Relaxed structures from a DFT study of rutile TiO2 with 1 Al for Ti and 1 interstitial H in 8 formula units; lowest arrangement found, (001) film at +2% biaxial strain

They can include metastable forms, forms that only their symmetry keeps from distorting, and reference structures, such as a clean host or a free molecule. Many lattices were held, and may come from another functional. Learned potentials proposed many of the starting structures, and made any amorphous part.

A crystal, started in the rutile structure (1 Al, 1 H, 16 O and 7 Ti atoms), relaxed in r2SCAN+rVV10 while clamped as a (001) film:
25
Lattice="4.7623 4.6432 0.0068 4.6979 -4.579 -0.0045 -4.733 -0.0414 -5.8224" pbc="T T T"
O 0.89 -0.997 -4.453
O -0.888 0.882 -4.461
O 3.879 0.895 -4.464
Ti 2.446 2.19 -4.543
O 0.938 3.606 -4.457
Al 2.359 -2.365 -4.442
O 1.488 -3.285 -3.041
O 3.257 -1.436 -3.036
Ti 4.669 -0.175 -3.004
Ti -0.046 -0.146 -3.019
O 1.501 1.319 -3.004
O 3.29 3.183 -2.988
Ti 2.319 -2.477 -1.657
Ti 2.357 2.185 -1.651
O 3.85 -3.725 -1.533
O 0.911 -0.99 -1.541
O 5.62 -0.964 -1.545
O 3.848 0.907 -1.541
O 3.256 -1.408 -0.085
Ti 4.627 -0.066 -0.057
Ti 0.247 0.049 -0.092
O 6.276 1.305 -0.096
O 7.895 -1.27 -0.024
H 7.322 -0.479 -0.039
O 1.559 1.355 -0.046

A crystal, started in the rutile structure (1 Al, 1 H, 16 O and 7 Ti atoms), relaxed in LDA while clamped as a (001) film:
25
Lattice="4.7353 4.5805 0.0061 4.6797 -4.5259 -0.0045 -4.7125 -0.0376 -5.7633" pbc="T T T"
Ti 2.427 2.157 -4.491
Al 2.347 -2.333 -4.398
O 0.877 -1.003 -4.405
O -0.878 0.878 -4.414
O 3.869 0.886 -4.415
O 0.92 3.535 -4.413
O 1.478 -3.273 -3.003
O 3.24 -1.413 -2.992
Ti -0.047 -0.131 -2.996
Ti 4.675 -0.148 -2.98
O 1.492 1.282 -2.974
O 3.259 3.144 -2.961
Ti 2.322 -2.428 -1.64
Ti 2.346 2.154 -1.628
O 3.843 -3.676 -1.515
O 0.898 -1.004 -1.525
O 5.588 -0.973 -1.523
O 3.839 0.904 -1.522
O 3.231 -1.391 -0.091
Ti 4.618 -0.074 -0.067
Ti 0.232 0.032 -0.101
O 6.266 1.24 -0.092
O 7.842 -1.229 -0.032
H 7.256 -0.419 -0.047
O 1.557 1.32 -0.048

A crystal, started in the rutile structure (1 Al, 1 H, 16 O and 7 Ti atoms), loosely relaxed in PBEsol while clamped as a (001) film:
25
Lattice="4.7755 4.651 0.0092 4.707 -4.5826 -0.005 -4.746 -0.0462 -5.8087" pbc="T T T"
O -1.502 -1.353 -5.762
Ti -4.515 0.112 -5.785
O 1.538 1.362 -5.776
O 1.503 -3.164 -5.736
O 3.142 -1.2 -5.715
H 2.556 -0.4 -5.742
Ti -0.123 -0.048 -5.745
Ti 2.439 2.269 -4.399
Al 2.342 -2.255 -4.306
O 0.867 -0.89 -4.312
O -0.908 0.983 -4.321
O 3.869 0.998 -4.321
O 0.918 3.714 -4.321
O 1.467 -3.185 -2.902
O 3.248 -1.334 -2.892
Ti 4.676 -0.091 -2.877
Ti -0.1 -0.019 -2.891
O 1.489 1.432 -2.868
O 3.279 3.294 -2.851
Ti 2.279 -2.357 -1.524
Ti 2.384 2.267 -1.519
O 3.839 -3.622 -1.402
O 0.895 -0.884 -1.409
O 5.608 -0.854 -1.407
O 3.838 1.012 -1.407
